Relaxed crystal structures

GdY3O6 (Ia-3), relaxed in r2SCAN:
{"group": "Ia-3", "cell": {"a": 10.659}, "sites": [["Gd", "8b", 0.25, 0.25, 0.25], ["Y", "24d", 0.9682, 0, 0.25], ["O", "48e", 0.3922, 0.15, 0.3804]]}

LaGdAl2O6 (R32), relaxed in r2SCAN:
{"group": "R32", "cell": {"a": 5.333, "c": 12.945}, "sites": [["Gd", "3a", 0, 0, 0], ["La", "3b", 0, 0, 0.5], ["Al", "6c", 0, 0, 0.2498], ["O", "9d", 0.5604, 0, 0], ["O", "9e", 0.4561, 0, 0.5]]}

GdYAl2O6 (Pmn21), relaxed in r2SCAN:
{"group": "Pmn2_1", "cell": {"a": 7.412, "b": 5.318, "c": 5.214}, "sites": [["Gd", "2a", 0, 0.7935, 0.99], ["Y", "2a", 0, 0.2998, 0.511], ["Al", "4b", 0.7499, 0.7509, 0.4997], ["O", "2a", 0, 0.2327, 0.0825], ["O", "2a", 0, 0.7302, 0.4242], ["O", "4b", 0.7933, 0.0418, 0.7079], ["O", "4b", 0.7906, 0.5375, 0.787]]}

GdIn3O6 (Ia-3), relaxed in r2SCAN:
{"group": "Ia-3", "cell": {"a": 10.335}, "sites": [["Gd", "8b", 0.25, 0.25, 0.25], ["In", "24d", 0.9688, 0, 0.25], ["O", "48e", 0.3958, 0.1495, 0.3837]]}

Gd2O3 (R-3c), relaxed in r2SCAN:
{"group": "R-3c", "cell": {"a": 5.898, "c": 15.236}, "sites": [["Gd", "12c", 0, 0, 0.3594], ["O", "18e", 0.2907, 0, 0.25]]}

GdLuO3 (R3c), relaxed in r2SCAN:
{"group": "R3c", "cell": {"a": 5.765, "c": 14.935}, "sites": [["Gd", "6a", 0, 0, 0.364], ["Lu", "6a", 0, 0, 0.1454], ["O", "18b", 0.2808, -0.0215, 0.249]]}

GdLu3O6 (R3), relaxed in r2SCAN:
{"group": "R3", "cell": {"a": 5.697, "c": 14.919}, "sites": [["Gd", "3a", 0, 0, 0.363], ["Lu", "3a", 0, 0, 0.1451], ["Lu", "3a", 0, 0, 0.8574], ["Lu", "3a", 0, 0, 0.6426], ["O", "9b", 0.2963, 0.9955, 0.2483], ["O", "9b", 0.0177, 0.7206, 0.7499]]}

GdLu3O6 (R3), relaxed in HSE06:
{"group": "R3", "cell": {"a": 5.708, "c": 14.976}, "sites": [["Gd", "3a", 0, 0, 0.363], ["Lu", "3a", 0, 0, 0.146], ["Lu", "3a", 0, 0, 0.8579], ["Lu", "3a", 0, 0, 0.6436], ["O", "9b", 0.2959, 0.9957, 0.2492], ["O", "9b", 0.0157, 0.7191, 0.7507]]}

GdLu3O6 (Ibca), relaxed in r2SCAN:
{"group": "Ibca", "cell": {"a": 10.486, "b": 10.473, "c": 10.453}, "sites": [["Lu", "8b", 0.25, 0.25, 0.25], ["Gd", "8c", 0.9682, 0, 0.25], ["Lu", "8d", 0.25, 0.9651, 0], ["Lu", "8e", 0, 0.25, 0.9673], ["O", "16f", 0.389, 0.1565, 0.3816], ["O", "16f", 0.3768, 0.3881, 0.1499], ["O", "16f", 0.1532, 0.3795, 0.394]]}

GdLu3O6 (Pm), relaxed in r2SCAN:
{"group": "Pm", "cell": {"a": 13.948, "b": 3.419, "c": 8.493, "beta": 100.77}, "sites": [["Gd", "1b", 0.135, 0.5, 0.488], ["Gd", "1b", 0.8631, 0.5, 0.5163], ["Gd", "1a", 0.6306, 0, 0.4894], ["Lu", "1a", 0.3631, 0, 0.5164], ["Lu", "1b", 0.1917, 0.5, 0.137], ["Lu", "1b", 0.806, 0.5, 0.8691], ["Lu", "1a", 0.6877, 0, 0.1366], ["Lu", "1a", 0.3079, 0, 0.8655], ["Lu", "1b", 0.4638, 0.5, 0.1873], ["Lu", "1b", 0.5273, 0.5, 0.8205], ["Lu", "1a", 0.9671, 0, 0.1832], ["Lu", "1a", 0.0293, 0, 0.822], ["O", "1a", 0.1261, 0, 0.2738], ["O", "1a", 0.8713, 0, 0.7294], ["O", "1b", 0.6219, 0.5, 0.2757], ["O", "1b", 0.3708, 0.5, 0.7233], ["O", "1b", 0.3235, 0.5, 0.033], ["O", "1b", 0.6712, 0.5, 0.9692], ["O", "1a", 0.823, 0, 0.0369], ["O", "1a", 0.1732, 0, 0.9677], ["O", "1b", 0.2923, 0.5, 0.3784], ["O", "1b", 0.707, 0.5, 0.6316], ["O", "1a", 0.7859, 0, 0.3752], ["O", "1a", 0.2128, 0, 0.6253], ["O", "1a", 0.4639, 0, 0.3425], ["O", "1a", 0.524, 0, 0.6635], ["O", "1b", 0.9681, 0.5, 0.3391], ["O", "1b", 0.0302, 0.5, 0.6663], ["O", "1b", -0.0027, 0.5, 0.002], ["O", "1a", 0.4954, 0, 0.0018]]}
